Relaxed structures from a DFT study of the gas-phase insertion Pt(CH3)2(cod) + SiF2 → Pt(SiF2CH3)(CH3)(cod); cod: 1,5-cyclooctadiene

They can include metastable forms and fragments. Learned potentials proposed many of the starting structures.

A free molecule (10 C, 2 F, 18 H, 1 Pt and 1 Si atoms, singlet), relaxed in ωB97X-D3(BJ):
32
pbc="F F F"
Pt 0.537 0.036 -0.357
C 2.604 -0.097 -0.343
H 3.012 0.627 0.384
H 2.893 -1.108 -0.001
H 3.121 0.078 -1.299
C 1.648 -2.291 -2.792
H 2.694 -2.217 -2.46
H 1.635 -2.554 -3.862
H 1.167 -3.105 -2.227
Si 0.748 -0.693 -2.501
F 1.429 0.412 -3.463
F -0.719 -0.901 -3.169
C -1.624 -0.395 -0.099
H -1.836 -1.186 -0.825
C -1.469 0.885 -0.623
H -1.599 0.991 -1.706
C -1.514 2.192 0.138
H -0.936 2.925 -0.447
H -2.552 2.57 0.162
C -0.948 2.14 1.571
H -0.738 3.171 1.897
H -1.698 1.751 2.272
C 0.33 1.336 1.692
H 1.268 1.898 1.636
C 0.414 0.014 2.023
H 1.409 -0.383 2.248
C -0.737 -0.938 2.259
H -1.045 -0.892 3.32
H -0.351 -1.956 2.1
C -1.963 -0.722 1.35
H -2.561 -1.646 1.363
H -2.619 0.058 1.76

The reactants' complex (10 C, 2 F, 18 H, 1 Pt and 1 Si atoms, singlet), relaxed in ωB97X-D3(BJ):
32
pbc="F F F"
Pt -0.089 0.189 -0.935
C 1.028 -0.028 -2.653
H 2.108 -0.021 -2.43
H 0.828 0.748 -3.404
H 0.778 -1.01 -3.094
C -1.572 1.003 -2.106
H -1.196 1.651 -2.911
H -2.113 0.162 -2.575
H -2.291 1.582 -1.504
C 1.558 -0.368 0.583
H 2.452 0.094 0.156
C 1.086 -1.504 -0.039
H 1.66 -1.883 -0.89
C 0.032 -2.455 0.489
H 0.511 -3.218 1.128
H -0.38 -2.998 -0.376
C -1.122 -1.779 1.253
H -0.843 -1.608 2.302
H -1.978 -2.47 1.276
C -1.578 -0.465 0.638
H -2.503 -0.495 0.052
C -1.113 0.771 1.033
H -1.695 1.651 0.751
C -0.049 1.006 2.081
H -0.508 0.91 3.082
H 0.278 2.049 1.99
C 1.183 0.081 1.986
H 1.045 -0.812 2.614
H 2.045 0.619 2.406
F -0.345 3.406 -0.168
Si 0.858 2.662 -0.989
F 1.922 2.531 0.253
